Orthorhombic Tl2PdF3Cl from first principles

This crystal was modelled from K2PdF3Cl (Amm2; itself a constructed crystal) by replacing K by Tl.

GPAW relaxed the cell in PBEsol, with GPAW's PBE PAW data sets, plane waves to 600 eV, Gaussian smearing of 0.02 eV. That geometry also served for the hybrid HSE06 (VASP). A copy was also relaxed with the machine-learned potential SevenNet-0.

Computing times, on virtual CPUs of a shared Intel Xeon server
Method | k-points | One run
PBEsol (GPAW) | 7×4×4 | 93 s on 2 CPUs
r2SCAN (VASP) | 7×4×4 | not given
TASK (VASP) | 7×4×4 | not given
DD-r2SCANH (VASP) | 4×3×3 | not given
HSE06 (VASP) | 4×3×3 | not given
SevenNet-0 | n/a | under 1 s on 1 CPU
One run is the wall time to compute the 7-atom cell from scratch, at fixed geometry with those k-points, plus any analysis of its bands, orbitals and charges, which differs between methods. One run of DD-r2SCANH (VASP) leaves out the run for its permittivity.

Spin-orbit coupling is left out of the properties listed below, though the crystal holds Tl.

Property | PBEsol | HSE06 | SevenNet-0
Band gap (eV) | 1.06 | 2.64 | n/a
Formation energy (eV/atom) | −1.304 | n/a | −1.374
Volume per atom (Å³) | 21.47 | n/a | 23.31
Bulk modulus (GPa) | 24 | n/a | 13

In PBEsol the gap is indirect; the valence edge is mainly Pd d, F p and Tl s. The hybrid DD-r2SCANH in the program VASP disagrees on the band gap, giving 3.65 eV. TASK in the program GPAW has no result, as it didn't converge within the allowed steps. PBEsol+DMFT in the program w2dynamics has no result, as its Monte Carlo chains stayed in different states.

At 0 K, PBEsol finds no imaginary vibration at the zone centre, though SevenNet-0 finds it unstable, with imaginary vibration in a supercell of 56 atoms (down to 27i cm⁻¹).

The crystal is orthorhombic (Amm2). Its primitive cell in JSON:
{"lattice_angstrom": [[3.7436, 0.0, 0.0], [0.0, 4.7853, 4.1938], [0.0, -4.7853, 4.1938]], "species": ["F", "F", "F", "Cl", "Tl", "Tl", "Pd"], "fractional": [[0.5, 0.0297, 0.0297], [0.5, 0.4721, 0.0588], [0.5, 0.0588, 0.4721], [0.5, 0.5383, 0.5383], [0.0, 0.2265, 0.7812], [0.0, 0.7812, 0.2265], [0.5, 0.2697, 0.2697]]}